Relaxed structures from a DFT study of these cases:
- a C vacancy near the interface of SiO2 on the polar faces of 4H-SiC
- a C vacancy with 4 N in place of 4 Si beside it near the interface of SiO2 on the polar faces of 4H-SiC

They can include metastable forms and reference structures, such as a clean host or a free molecule. Learned potentials proposed many of the starting structures, and made any amorphous part.

A periodic cell (C90H8N4O63Si116, charge -2), relaxed in r2SCAN:
281
Lattice="11.0972 0 0 -0.4268 11.089 0 -0.8096 0.6209 25.9901" pbc="T T T"
C 4.049 4.66 0.511
C 3.157 7.656 0.64
C 4.931 1.655 0.651
C 6.146 6.891 0.715
C 8.265 9.058 0.717
C 10.838 0.142 0.779
C 7.952 1.072 0.756
C 1.874 2.409 0.774
C 10.002 3.081 0.805
C 7.025 3.923 0.794
C 0.963 5.329 0.751
C 9.176 6.099 0.836
C 0.173 8.319 0.827
C 5.297 9.842 0.796
C 2.307 10.592 0.774
Si 3.618 2.922 1.245
Si 2.745 5.881 1.194
Si 5.726 5.159 1.314
Si 7.024 10.351 1.297
Si 1.445 0.69 1.403
Si 6.588 2.206 1.367
Si 0.595 3.605 1.412
Si 8.728 4.349 1.418
Si 7.842 7.352 1.378
Si 4.867 8.115 1.357
Si 1.885 8.85 1.37
Si 9.972 9.531 1.406
Si 4.027 11.07 1.379
Si 9.623 1.395 1.523
Si -0.233 6.614 1.467
C 2.744 5.874 3.146
C 6.586 2.184 3.246
C 3.611 2.927 3.166
C 5.717 5.147 3.209
C 4.869 8.106 3.238
C 7.025 10.343 3.211
C 1.454 0.695 3.276
C 0.608 3.634 3.285
C 8.727 4.387 3.288
C -0.228 6.601 3.317
C 7.864 7.352 3.258
C 1.896 8.836 3.256
C 9.989 9.553 3.285
C 4.027 11.067 3.251
C 9.591 1.417 3.356
Si 2.332 4.153 3.845
Si 6.164 0.464 3.882
Si 3.171 1.206 3.867
Si 8.287 2.661 3.923
Si 5.301 3.419 3.853
Si 10.439 4.87 3.928
Si 7.427 5.626 3.887
Si 4.44 6.376 3.856
Si 1.491 7.102 3.89
Si 9.572 7.834 3.923
Si 6.581 8.608 3.875
Si 3.598 9.342 3.894
Si 0.609 10.057 3.918
Si 8.711 10.781 3.939
Si 0.201 1.92 3.96
C 5.305 3.418 5.738
C 2.34 4.15 5.75
C 6.164 0.457 5.764
C 3.169 1.201 5.751
C 0.188 1.916 5.835
C 8.283 2.658 5.799
C 10.441 4.87 5.803
C 7.429 5.626 5.775
C 4.447 6.386 5.758
C 1.494 7.104 5.786
C 9.575 7.835 5.798
C 6.58 8.609 5.773
C 3.601 9.349 5.784
C 0.612 10.061 5.812
C 8.704 10.782 5.816
Si 9.555 1.417 6.446
Si 6.56 2.175 6.41
Si 3.617 2.906 6.383
Si 0.646 3.645 6.425
Si 8.718 4.384 6.409
Si 5.71 5.142 6.396
Si 2.764 5.862 6.423
Si -0.222 6.606 6.41
Si 7.852 7.362 6.406
Si 4.874 8.121 6.422
Si 1.909 8.84 6.439
Si 9.995 9.562 6.446
Si 4.033 11.085 6.403
Si 1.484 0.7 6.459
Si 6.993 10.326 6.469
C 9.518 1.418 8.31
C 6.355 2.138 8.301
C 3.765 2.755 8.265
C 0.694 3.63 8.297
C 8.712 4.356 8.271
C 5.694 5.153 8.276
C 2.777 5.815 8.316
C -0.212 6.61 8.274
C 7.843 7.372 8.269
C 4.865 8.166 8.312
C 1.941 8.859 8.325
C 9.993 9.569 8.316
C 4.081 11.285 8.286
C 1.492 0.701 8.363
C 6.98 10.35 8.369
N 4.867 1.7 8.608
Si -0.25 0.214 8.949
Si 10.045 3.113 8.888
Si 6.935 3.887 8.886
Si 1.055 5.362 8.944
Si 9.142 6.143 8.865
Si 6.136 6.887 8.928
Si 0.197 8.351 8.94
Si 2.021 2.412 8.997
Si 4.045 4.517 8.978
Si 3.195 7.579 8.958
Si 8.259 9.099 8.978
Si 5.256 9.941 9.034
Si 2.421 10.619 9.006
Si 7.753 1.011 9.07
N 7.048 4.127 10.575
C 10.053 3.125 10.731
C 9.155 6.151 10.704
C 1.039 5.369 10.837
C 6.109 6.831 10.804
C 3.178 7.545 10.846
C 0.174 8.331 10.812
C 8.213 9.1 10.843
C -0.592 11.319 10.814
C 2.069 2.541 10.939
C 3.955 4.446 10.922
C 2.513 10.503 10.932
C 7.854 1.042 10.977
C 5.094 9.873 10.97
Si 8.701 4.379 11.102
Si 1.594 0.717 11.428
Si 5.772 5.032 11.369
Si -0.27 6.591 11.41
Si 7.848 7.336 11.412
Si 1.893 8.787 11.447
Si 9.972 9.586 11.42
Si 9.596 1.451 11.504
Si 0.604 3.653 11.478
Si 2.754 5.823 11.474
Si 4.87 8.071 11.507
N 3.376 3.122 11.586
Si 6.829 10.478 11.6
N 3.888 10.583 11.634
C 6.662 1.342 11.939
C 8.707 4.303 12.821
C 3.541 2.944 13.152
C 5.827 5.048 13.221
C 3.978 10.875 13.15
C 1.468 0.668 13.251
C 6.68 2.119 13.304
C -0.297 6.524 13.302
C 7.892 7.245 13.308
C 1.863 8.758 13.311
C 10.017 9.557 13.288
C 0.548 3.627 13.412
C 2.769 5.846 13.366
C 4.92 8.014 13.439
C 7.054 10.193 13.424
C 9.601 1.439 13.465
Si 6.148 0.39 13.729
Si 5.354 3.329 13.736
Si 3.195 1.13 13.752
Si 10.165 4.785 13.84
Si 7.631 5.414 13.797
Si 9.589 7.806 13.85
Si 8.334 2.839 13.903
Si 4.551 6.251 13.893
Si 1.402 7.047 13.909
Si 0.627 10.032 13.872
Si 0.236 1.871 13.992
Si 2.243 4.173 13.993
Si 6.671 8.49 14.016
Si 3.549 9.176 14.02
Si 8.721 10.763 13.961
C 8.717 4.436 15.147
O 3.052 1.069 15.419
O 5.354 3.473 15.412
H 1.245 7.104 15.359
O 5.434 11.431 15.427
O 4.788 6.06 15.522
O 9.566 7.937 15.487
O 0.749 10.225 15.516
O 2.011 4.413 15.636
O 8.761 10.512 15.607
O 0.507 1.666 15.657
O 7.011 8.501 15.664
O 3.327 8.888 15.657
Si 1.66 0.568 16.135
Si 8.511 8.994 16.137
H 8.716 4.506 16.23
Si 5.164 4.742 16.393
Si 6.129 0.667 16.963
H 10.372 1.591 17.021
Si 2.424 5.047 17.067
O 2.471 6.661 17.099
Si 3.079 8.17 17.093
O 7.379 1.689 17.21
O 3.896 4.445 17.367
O 6.299 5.075 17.505
O 4.835 1.389 17.675
O 8.821 8.941 17.706
O 1.377 11.485 17.748
O 4.526 8.102 17.805
O 6.019 10.351 17.755
O 9.96 1.419 17.882
O 2.064 9.013 18.046
Si 8.543 2.056 18.273
O 1.529 4.513 18.315
O 8.706 3.68 18.431
O 8.966 6.413 18.624
Si 5.598 9.019 18.571
Si 8.43 7.928 18.888
Si 1.518 10.292 18.868
O 6.818 8.03 18.979
Si 4.562 2.135 19.083
Si 5.885 4.937 19.102
O 3.008 2.539 19.304
O 5.501 3.396 19.366
Si 8.692 4.995 19.378
H 4.842 5.864 19.531
Si 1.896 3.646 19.643
O 0.088 10.048 19.594
O 8.119 1.401 19.704
O 7.212 5.174 20.009
O 4.939 9.505 19.962
O 2.552 10.588 20.11
O 5.004 1.094 20.232
O 0.536 2.936 20.177
O 9.121 8.493 20.231
O 9.773 4.789 20.562
Si 4.1 10.701 20.621
Si -0.983 9.66 20.744
O 2.416 4.608 20.878
Si 8.638 1.113 21.2
Si -0.537 3.544 21.241
O 9.212 10.919 21.228
O 9.511 2.405 21.676
O 1.043 6.67 21.757
O -0.198 9.024 22.022
O 7.333 0.899 22.165
Si 1.623 5.206 22.167
O 4.518 10.635 22.193
O 0.363 4.189 22.456
Si 0.205 7.645 22.743
Si 5.605 11.511 23.036
O 9.969 6.826 23.216
O 2.498 5.452 23.513
O 5.19 1.56 23.794
O 1.159 7.936 24.027
O 8.824 4.499 24.122
O 4.16 3.722 24.248
O 9.746 2.069 24.331
O 5.045 6.033 24.31
O 3.93 8.234 24.286
O 6.667 8.272 24.299
O 2.363 10.152 24.348
O 8.698 10.41 24.348
O 6.153 10.675 24.297
O -0.014 11.284 24.348
O 2.614 1.622 24.382
Si 9.587 5.915 24.494
Si 3.664 5.186 24.617
Si 4.085 2.218 24.755
Si 5.304 7.547 24.842
Si 2.43 8.597 24.782
Si 7.305 9.702 24.854
Si 1.485 11.36 24.926
Si 9.617 11.664 24.908
Si 8.784 3.158 25.07
O 7.427 2.178 25.341
O -0.098 5.703 25.305
O 8.548 6.805 25.374
H 0.974 3.042 25.67
H 6.249 4.534 25.69
H -0.659 8.892 25.722
H 4.46 10.473 25.693

A periodic cell (C90H8N4O63Si116, charge -1, net moment 1 μB), relaxed in r2SCAN:
281
Lattice="11.0972 0 0 -0.4268 11.089 0 -0.8096 0.6209 25.9901" pbc="T T T"
C 4.044 4.659 0.51
C 3.153 7.657 0.631
C 4.924 1.655 0.651
C 0.953 5.327 0.734
C 6.139 6.89 0.711
C 8.259 9.058 0.712
C 10.834 0.143 0.775
C 7.942 1.069 0.753
C 1.868 2.409 0.766
C 9.991 3.077 0.792
C 7.014 3.918 0.789
C 9.166 6.096 0.822
C 0.167 8.321 0.812
C 5.288 9.844 0.794
C 2.303 10.593 0.766
Si 3.611 2.922 1.238
Si 2.736 5.883 1.174
Si 5.718 5.156 1.308
Si 4.86 8.115 1.345
Si 7.017 10.349 1.288
Si 1.443 0.692 1.395
Si 6.579 2.204 1.366
Si 0.584 3.604 1.391
Si 8.718 4.346 1.402
Si -0.242 6.615 1.443
Si 7.835 7.351 1.364
Si 1.88 8.851 1.353
Si 9.966 9.531 1.393
Si 4.019 11.072 1.376
Si 9.615 1.393 1.512
C 2.732 5.882 3.123
C 3.601 2.931 3.164
C 5.707 5.14 3.208
C 7.857 7.35 3.246
C 4.862 8.106 3.228
C 1.891 8.843 3.241
C 7.019 10.341 3.206
C 1.453 0.702 3.277
C 9.583 1.416 3.347
C 6.576 2.183 3.251
C 0.593 3.636 3.265
C 8.714 4.384 3.273
C -0.239 6.605 3.294
C 9.984 9.555 3.275
C 4.02 11.071 3.256
Si 2.314 4.165 3.813
Si 4.429 6.376 3.836
Si 6.16 0.459 3.878
Si 3.17 1.217 3.876
Si 0.19 1.923 3.946
Si 8.28 2.659 3.913
Si 5.286 3.414 3.862
Si 10.424 4.877 3.9
Si 7.419 5.624 3.869
Si 1.479 7.112 3.861
Si 9.564 7.837 3.905
Si 6.575 8.604 3.86
Si 3.593 9.342 3.885
Si 0.605 10.06 3.902
Si 8.708 10.78 3.926
C 2.309 4.176 5.7
C 4.435 6.382 5.736
C 6.169 0.447 5.766
C 3.177 1.222 5.784
C 0.181 1.921 5.826
C 8.279 2.654 5.795
C 5.283 3.403 5.769
C 10.416 4.887 5.772
C 7.421 5.622 5.755
C 1.474 7.128 5.753
C 9.566 7.843 5.784
C 6.576 8.6 5.762
C 3.601 9.348 5.78
C 0.612 10.068 5.796
C 8.706 10.781 5.81
Si 1.483 0.7 6.437
Si 9.554 1.414 6.441
Si 6.567 2.158 6.407
Si 3.563 2.957 6.39
Si 0.614 3.67 6.383
Si 8.706 4.385 6.39
Si 5.706 5.138 6.367
Si 2.734 5.889 6.378
Si -0.233 6.616 6.383
Si 7.847 7.354 6.386
Si 4.873 8.104 6.405
Si 1.906 8.85 6.425
Si 10 9.564 6.43
Si 4.043 11.076 6.403
Si 7.001 10.308 6.452
N 3.408 3.102 8.129
C 0.608 3.67 8.246
C 5.674 5.102 8.236
C 1.535 0.726 8.329
C 9.556 1.396 8.324
C 6.491 2.052 8.327
C 8.69 4.347 8.257
C 2.728 5.898 8.261
C -0.226 6.625 8.251
C 7.841 7.344 8.254
C 4.88 8.095 8.298
C 1.948 8.886 8.317
C 10.016 9.572 8.308
C 4.165 11.165 8.308
C 7.008 10.298 8.364
C 5.252 1.34 8.717
Si 3.962 4.605 8.847
Si 9.144 6.13 8.842
Si -0.199 0.215 8.949
Si 1.936 2.489 8.877
Si 10.029 3.121 8.868
Si 6.934 3.855 8.861
Si 1.033 5.382 8.908
Si 6.135 6.828 8.912
Si 3.183 7.592 8.94
Si 0.214 8.351 8.923
Si 8.29 9.061 8.944
Si 5.293 9.818 9.013
Si 2.456 10.625 8.998
Si 7.84 0.928 9.055
N 7.06 4.061 10.56
C 10.088 3.117 10.713
C 3.942 4.415 10.746
C 9.169 6.138 10.681
C 2.112 2.555 10.779
C 1.045 5.365 10.808
C 6.121 6.776 10.795
C 3.189 7.515 10.834
C 0.196 8.32 10.797
C 8.246 9.069 10.823
C -0.548 11.311 10.823
C 2.559 10.491 10.926
C 7.892 0.999 11.038
C 5.128 9.824 10.96
N 3.528 3.001 11.063
Si 8.722 4.365 11.075
Si 5.756 4.956 11.342
Si 1.675 0.738 11.433
Si -0.25 6.578 11.399
Si 7.855 7.284 11.403
Si 1.92 8.772 11.444
Si 10.019 9.571 11.411
Si 9.681 1.462 11.513
Si 0.664 3.646 11.456
Si 2.763 5.775 11.453
Si 4.878 8.013 11.501
Si 6.905 10.305 11.523
N 3.94 10.599 11.62
C 6.81 1.397 11.987
C 8.757 4.307 12.791
C 5.841 4.951 13.208
C 4.003 10.849 13.161
C 1.526 0.65 13.266
C 6.773 2.089 13.254
C -0.263 6.511 13.29
C 7.907 7.217 13.293
C 1.881 8.734 13.305
C 10.022 9.533 13.266
C 0.607 3.593 13.393
C 2.803 5.778 13.352
C 4.934 7.962 13.423
C 7.043 10.182 13.377
C 9.652 1.425 13.474
Si 6.125 0.333 13.769
C 3.609 2.851 13.825
Si 10.235 4.768 13.813
Si 7.65 5.377 13.776
Si 9.609 7.779 13.842
Si 3.23 1.09 13.93
Si 8.436 2.867 13.884
Si 5.355 3.273 13.927
Si 4.575 6.184 13.885
Si 1.449 7.005 13.902
Si 0.631 10.004 13.87
Si 8.74 10.744 13.949
Si 0.304 1.846 14.005
Si 6.671 8.452 13.996
Si 3.564 9.134 14.02
Si 2.306 4.099 14.087
C 8.787 4.403 15.117
O 5.953 0.416 15.424
H 1.295 7.085 15.351
O 3.073 0.654 15.541
O 5.802 3.543 15.537
O 4.838 6.026 15.507
O 9.562 7.911 15.473
O 0.599 10.134 15.522
O 7.013 8.49 15.633
O 3.347 8.843 15.647
O 8.737 10.486 15.583
O 0.582 1.628 15.663
O 1.854 4.51 15.662
Si 8.513 8.967 16.132
Si 1.608 0.42 16.189
H 8.782 4.446 16.203
Si 5.255 4.762 16.445
Si 6.183 0.694 16.992
H 10.462 1.702 17.087
Si 2.436 5.035 17.068
O 2.535 6.646 17.125
Si 3.112 8.155 17.103
O 7.455 1.677 17.214
O 3.902 4.356 17.251
O 6.262 5.223 17.627
O 4.889 1.424 17.672
O 8.821 8.922 17.698
O 6.04 10.354 17.734
O 4.567 8.109 17.793
O 1.278 11.419 17.803
O 10.02 1.481 17.92
O 2.1 9 18.058
Si 8.583 2.075 18.303
O 1.581 4.527 18.352
O 8.678 3.701 18.458
O 8.959 6.411 18.646
Si 5.615 9.032 18.574
Si 8.432 7.927 18.904
Si 1.514 10.243 18.913
O 6.824 8.044 18.996
Si 4.582 2.154 19.087
Si 5.878 4.984 19.21
O 3.023 2.528 19.303
O 5.505 3.425 19.38
Si 8.688 5.005 19.421
O 0.096 9.971 19.639
O 8.143 1.391 19.713
Si 1.921 3.639 19.666
H 4.811 5.861 19.686
O 4.945 9.525 19.952
O 7.224 5.19 20.094
O 2.553 10.581 20.137
O 5.016 1.099 20.226
O 0.556 2.935 20.191
O 9.104 8.488 20.254
O 9.793 4.787 20.578
Si 4.105 10.71 20.626
Si -0.991 9.638 20.783
O 2.443 4.588 20.911
Si 8.653 1.11 21.214
Si -0.519 3.54 21.254
O 9.221 10.913 21.25
O 9.526 2.402 21.683
O 1.049 6.66 21.762
O -0.217 9.011 22.067
O 7.342 0.904 22.173
Si 1.632 5.199 22.18
O 4.528 10.639 22.194
O 0.374 4.182 22.474
Si 0.202 7.623 22.753
Si 5.612 11.515 23.038
O 9.962 6.801 23.206
O 2.496 5.458 23.529
O 5.192 1.561 23.794
O 1.152 7.914 24.041
O 8.801 4.488 24.112
O 9.73 2.062 24.325
O 4.162 3.722 24.251
O 5.048 6.03 24.311
O 3.927 8.232 24.28
O 6.664 8.271 24.297
O 2.352 10.146 24.337
O 8.699 10.403 24.348
O 6.152 10.678 24.302
O -0.017 11.29 24.342
O 2.615 1.621 24.377
Si 9.572 5.898 24.481
Si 3.668 5.185 24.618
Si 4.085 2.217 24.75
Si 5.301 7.546 24.834
Si 2.426 8.592 24.772
Si 7.303 9.7 24.848
Si 1.483 11.359 24.914
Si 9.613 11.661 24.9
Si 8.766 3.15 25.058
O 7.41 2.173 25.341
O -0.113 5.683 25.295
O 8.538 6.795 25.361
H 0.974 3.037 25.661
H 6.232 4.524 25.684
H -0.664 8.9 25.707
H 4.449 10.48 25.691

A periodic cell (C90H8N4O63Si116, charge -1, net moment 1 μB), relaxed in r2SCAN:
281
Lattice="11.0972 0 0 -0.4268 11.089 0 -0.8096 0.6209 25.9901" pbc="T T T"
C 4.041 4.662 0.51
C 4.919 1.659 0.648
C 3.15 7.658 0.633
C 7.939 1.071 0.749
C 0.95 5.33 0.74
C 6.137 6.894 0.707
C 8.258 9.058 0.706
C 10.829 0.144 0.772
C 1.864 2.413 0.767
C 9.99 3.08 0.796
C 7.012 3.923 0.785
C 9.164 6.098 0.824
C 0.163 8.322 0.813
C 5.284 9.848 0.788
C 2.297 10.595 0.764
Si 3.607 2.925 1.239
Si 2.733 5.884 1.18
Si 5.716 5.161 1.304
Si 4.858 8.118 1.342
Si 7.016 10.35 1.278
Si 1.437 0.694 1.393
Si 6.576 2.208 1.36
Si 0.583 3.607 1.4
Si 8.716 4.348 1.404
Si -0.245 6.617 1.447
Si 7.833 7.353 1.363
Si 1.876 8.853 1.353
Si 9.963 9.533 1.391
Si 4.014 11.075 1.371
Si 9.611 1.396 1.512
C 2.729 5.88 3.132
C 6.571 2.187 3.244
C 3.598 2.933 3.164
C 5.705 5.148 3.202
C 7.854 7.354 3.245
C 4.86 8.11 3.224
C 1.886 8.845 3.24
C 7.02 10.341 3.192
C 4.014 11.074 3.249
C 1.445 0.705 3.273
C 9.578 1.418 3.348
C 0.593 3.638 3.276
C 8.711 4.386 3.276
C -0.243 6.607 3.298
C 9.98 9.557 3.274
Si 2.318 4.161 3.836
Si 4.427 6.382 3.836
Si 6.162 0.458 3.859
Si 3.161 1.22 3.869
Si 0.182 1.925 3.949
Si 8.272 2.66 3.916
Si 5.283 3.423 3.854
Si 10.421 4.878 3.905
Si 7.416 5.628 3.867
Si 1.476 7.113 3.864
Si 9.561 7.84 3.905
Si 6.572 8.608 3.856
Si 3.589 9.345 3.88
Si 0.601 10.063 3.9
Si 8.703 10.783 3.924
C 6.176 0.434 5.729
C 2.329 4.155 5.732
C 4.432 6.394 5.738
C 3.155 1.218 5.769
C 0.167 1.924 5.832
C 8.256 2.651 5.796
C 5.283 3.43 5.752
C 10.415 4.887 5.777
C 7.419 5.629 5.756
C 1.473 7.127 5.757
C 9.563 7.847 5.785
C 6.573 8.605 5.762
C 3.598 9.356 5.77
C 0.605 10.07 5.796
C 8.701 10.784 5.811
Si 1.472 0.705 6.43
Si 9.533 1.422 6.441
Si 6.5 2.155 6.4
Si 3.618 2.906 6.439
Si 0.62 3.67 6.386
Si 8.699 4.381 6.384
Si 5.701 5.151 6.358
Si 2.735 5.882 6.38
Si -0.236 6.619 6.383
Si 7.844 7.359 6.384
Si 4.866 8.12 6.401
Si 1.907 8.855 6.417
Si 9.995 9.569 6.429
Si 6.994 10.315 6.444
Si 4.038 11.108 6.377
C 5.174 1.449 8.039
N 3.407 3.104 8.187
C 5.663 5.117 8.232
C 1.525 0.739 8.328
C 9.529 1.408 8.333
C 6.474 2.051 8.346
C 0.599 3.678 8.253
C 8.683 4.356 8.254
C 2.723 5.91 8.267
C -0.231 6.635 8.253
C 7.834 7.356 8.255
C 4.872 8.125 8.302
C 1.947 8.903 8.314
C 10.008 9.583 8.31
C 4.177 11.192 8.288
C 6.998 10.315 8.374
Si 6.927 3.875 8.84
Si 9.137 6.141 8.842
Si 1.916 2.5 8.897
Si 10.018 3.13 8.871
Si 3.954 4.627 8.867
Si 1.027 5.393 8.912
Si 6.128 6.848 8.913
Si 3.179 7.608 8.941
Si 0.209 8.364 8.922
Si 8.282 9.073 8.947
Si -0.213 0.225 8.952
Si 5.289 9.846 9.039
Si 2.456 10.647 8.976
Si 7.82 0.934 9.099
N 7.05 4.063 10.545
C 10.079 3.123 10.718
C 9.162 6.144 10.682
C 2.099 2.566 10.795
C 3.934 4.431 10.762
C 1.04 5.375 10.812
C 6.116 6.784 10.797
C 3.186 7.528 10.836
C 0.194 8.33 10.797
C 8.245 9.074 10.828
C -0.552 11.321 10.828
C 2.567 10.509 10.916
C 5.132 9.834 10.977
C 7.888 0.995 11.072
N 3.516 3.015 11.069
Si 8.713 4.37 11.074
Si 5.75 4.962 11.345
Si 1.671 0.749 11.437
Si -0.256 6.588 11.399
Si 7.851 7.29 11.407
Si 1.919 8.786 11.44
Si 10.017 9.579 11.415
Si 9.679 1.469 11.526
Si 0.653 3.657 11.464
Si 2.757 5.79 11.46
Si 4.875 8.021 11.508
Si 6.912 10.299 11.541
N 3.942 10.619 11.624
C 6.81 1.405 12.017
C 8.748 4.316 12.792
C 5.837 4.959 13.212
C 3.998 10.861 13.166
C 1.523 0.659 13.27
C 6.773 2.105 13.274
C -0.268 6.521 13.29
C 7.902 7.225 13.297
C 1.878 8.747 13.302
C 10.018 9.542 13.27
C 0.6 3.604 13.399
C 2.797 5.79 13.358
C 4.929 7.971 13.43
C 7.041 10.187 13.391
C 9.65 1.435 13.486
Si 6.12 0.34 13.774
C 3.604 2.862 13.83
Si 10.229 4.78 13.814
Si 7.646 5.386 13.78
Si 9.604 7.788 13.845
Si 3.226 1.1 13.936
Si 8.436 2.88 13.895
Si 5.35 3.284 13.94
Si 4.57 6.193 13.89
Si 1.443 7.018 13.903
Si 0.628 10.015 13.873
Si 0.301 1.857 14.012
Si 6.667 8.457 14.007
Si 3.559 9.144 14.024
Si 8.738 10.752 13.96
Si 2.3 4.111 14.091
C 8.786 4.417 15.12
O 5.948 0.422 15.429
H 1.287 7.103 15.351
O 3.07 0.663 15.546
O 5.797 3.555 15.547
O 4.834 6.036 15.512
O 9.56 7.917 15.477
O 0.597 10.143 15.525
O 7.011 8.492 15.643
O 3.339 8.852 15.649
O 8.736 10.491 15.593
O 0.582 1.638 15.668
O 1.848 4.52 15.666
Si 8.511 8.971 16.14
Si 1.605 0.429 16.195
H 8.784 4.461 16.206
Si 5.249 4.775 16.454
Si 6.179 0.702 16.997
H 10.46 1.715 17.092
Si 2.428 5.045 17.073
O 2.527 6.656 17.127
Si 3.107 8.165 17.107
O 7.452 1.683 17.215
O 3.895 4.368 17.256
O 6.254 5.236 17.636
O 4.886 1.433 17.675
O 8.819 8.926 17.706
O 6.037 10.361 17.739
O 4.563 8.117 17.792
O 1.273 11.426 17.808
O 10.016 1.49 17.923
O 2.097 9.009 18.062
Si 8.579 2.082 18.306
O 1.573 4.535 18.356
O 8.67 3.709 18.461
Si 5.61 9.039 18.578
O 8.952 6.417 18.651
Si 8.427 7.933 18.911
Si 1.509 10.251 18.919
O 6.819 8.052 19.001
Si 4.576 2.162 19.091
Si 5.873 4.992 19.219
O 3.018 2.536 19.303
O 5.498 3.433 19.384
Si 8.683 5.011 19.427
O 0.09 9.976 19.641
O 8.138 1.397 19.715
Si 1.916 3.646 19.669
H 4.806 5.869 19.697
O 4.935 9.531 19.953
O 7.22 5.196 20.101
O 2.546 10.589 20.143
O 5.009 1.106 20.228
O 0.552 2.94 20.194
O 9.098 8.493 20.261
O 9.789 4.792 20.581
Si 4.098 10.717 20.63
Si -0.996 9.643 20.788
O 2.439 4.595 20.913
Si 8.648 1.115 21.217
Si -0.523 3.546 21.257
O 9.216 10.919 21.252
O 9.521 2.408 21.685
O 1.043 6.666 21.762
O -0.22 9.017 22.07
O 7.337 0.91 22.174
Si 1.627 5.206 22.182
O 4.524 10.645 22.197
O 0.37 4.187 22.476
Si 0.198 7.628 22.756
Si 5.608 11.52 23.041
O 9.958 6.805 23.209
O 2.491 5.467 23.53
O 5.19 1.567 23.797
O 1.148 7.917 24.043
O 8.801 4.492 24.114
O 4.151 3.725 24.246
O 9.732 2.067 24.325
O 5.044 6.032 24.31
O 3.923 8.233 24.279
O 6.661 8.274 24.289
O 2.349 10.146 24.337
O 8.695 10.407 24.342
O 6.149 10.681 24.302
O -0.021 11.29 24.339
O 2.61 1.621 24.374
Si 9.57 5.902 24.485
Si 3.663 5.189 24.619
Si 4.078 2.221 24.749
Si 5.299 7.548 24.83
Si 2.422 8.593 24.774
Si 7.301 9.7 24.843
Si 1.478 11.36 24.913
Si 9.61 11.664 24.897
Si 8.768 3.154 25.06
O 7.412 2.178 25.338
O -0.116 5.688 25.3
O 8.533 6.798 25.364
H 0.967 3.045 25.663
H 6.234 4.532 25.681
H -0.669 8.899 25.707
H 4.443 10.482 25.686
